Relaxed surfaces of La2PbOH (P4/nmm)

Miller indices refer to the conventional cell with roughly a = 4.0 Å, c = 13.9 Å. A slab's termination, or an adsorbate's site, needn't be the most stable one. Unless it was free, the lattice is the bulk crystal's, which may come from another functional.

A (104) slab (10 H, 20 La, 10 O and 10 Pb atoms), relaxed in r2SCAN+rVV10 with the first 18 atoms held:
50
Lattice="4.1047 0 0 0 21.1153 0 0 0 28.5448" pbc="T T F"
Pb 3.079 20.925 11.836
La 1.026 2.561 11.974
La 3.079 5.787 12.699
Pb 1.026 8.538 12.837
H 3.079 3.376 12.982
O 3.079 13.934 12.982
La 3.079 11.588 13.345
La 1.026 14.684 13.909
H 1.026 1.78 14.272
O 1.026 12.338 14.272
Pb 3.079 17.734 14.417
La 1.026 20.485 14.555
La 3.079 2.595 15.28
Pb 1.026 5.346 15.418
H 3.079 0.184 15.563
O 3.079 10.742 15.563
La 3.079 8.397 15.926
La 1.026 11.492 16.49
O 3.079 20.603 8.019
La 3.079 18.364 8.302
La 1.026 0.237 8.898
H 1.026 8.148 9.001
O 1.026 18.915 9.13
Pb 3.079 3.274 9.283
La 1.026 5.795 9.482
La 3.079 9.182 10.048
Pb 1.026 11.796 10.222
O 3.079 17.125 10.265
H 3.079 6.722 10.356
La 3.079 14.703 10.807
La 1.026 17.882 11.375
O 1.026 15.536 11.645
H 1.026 5.023 11.681
O 1.026 9.128 16.846
H 1.026 19.821 16.898
Pb 3.079 14.529 17.091
La 1.026 17.383 17.199
Pb 1.026 2.495 17.997
La 3.079 20.771 17.956
O 3.079 7.642 18.212
H 3.079 18.222 18.167
La 3.079 5.365 18.7
La 1.026 8.449 19.049
O 1.026 6.139 19.485
Pb 3.079 11.481 19.516
H 1.026 16.456 19.527
La 1.026 14.039 19.903
La 3.079 17.407 20.371
Pb 1.026 19.9 20.414
H 3.079 15.057 20.928

A (105) slab (10 H, 20 La, 10 O and 10 Pb atoms), relaxed in r2SCAN+rVV10 with the first 20 atoms held:
50
Lattice="4.1047 0 0 0 24.4437 0 0 0 26.4756" pbc="T T F"
La 3.079 1.725 11.539
La 1.026 13.89 11.452
O 1.026 11.52 11.566
H 3.079 23.741 11.566
Pb 1.026 4.446 11.967
Pb 3.079 16.87 12.279
O 3.079 9.796 12.68
La 1.026 19.591 12.707
H 1.026 22.018 12.68
La 3.079 7.426 12.794
La 1.026 10.444 13.681
O 1.026 8.073 13.795
H 3.079 20.295 13.795
La 3.079 22.722 13.769
Pb 1.026 1 14.197
Pb 3.079 13.423 14.509
O 3.079 6.35 14.91
La 1.026 16.145 14.936
H 1.026 18.572 14.91
La 3.079 3.979 15.024
Pb 3.079 24.128 8.045
H 1.026 4.535 8.139
O 3.079 16.765 8.327
La 1.026 2.149 8.403
La 3.079 14.523 8.399
H 3.079 2.971 9.345
La 3.079 5.42 9.266
O 1.026 15.013 9.277
La 1.026 17.449 9.256
Pb 1.026 7.981 9.732
Pb 3.079 20.244 10.038
O 3.079 13.218 10.306
La 1.026 22.942 10.399
H 1.026 1.032 10.472
La 3.079 10.772 10.612
La 1.026 7.097 15.863
H 3.079 16.837 16.003
La 3.079 19.371 16.077
O 1.026 4.652 16.17
Pb 1.026 22.07 16.438
Pb 3.079 9.888 16.743
H 1.026 14.899 17.13
La 3.079 0.421 17.219
O 3.079 2.857 17.199
La 1.026 12.45 17.209
O 1.026 1.105 18.148
La 1.026 3.347 18.077
La 3.079 15.72 18.073
H 3.079 13.335 18.336
Pb 1.026 18.185 18.431

A (001) slab (2 H, 4 La, 2 O and 2 Pb atoms), relaxed in r2SCAN+rVV10 with the first 4 atoms held:
10
Lattice="4.1047 0 0 0 4.1047 0 0 0 26.6042" pbc="T T F"
H 3.079 1.026 10.953
H 1.026 3.079 10.953
La 1.026 1.026 12.25
Pb 3.079 3.079 14.087
Pb 1.026 1.026 7.904
La 3.079 3.079 9.625
La 1.026 1.026 16.199
O 3.079 1.026 17.563
O 1.026 3.079 17.563
La 3.079 3.079 18.59
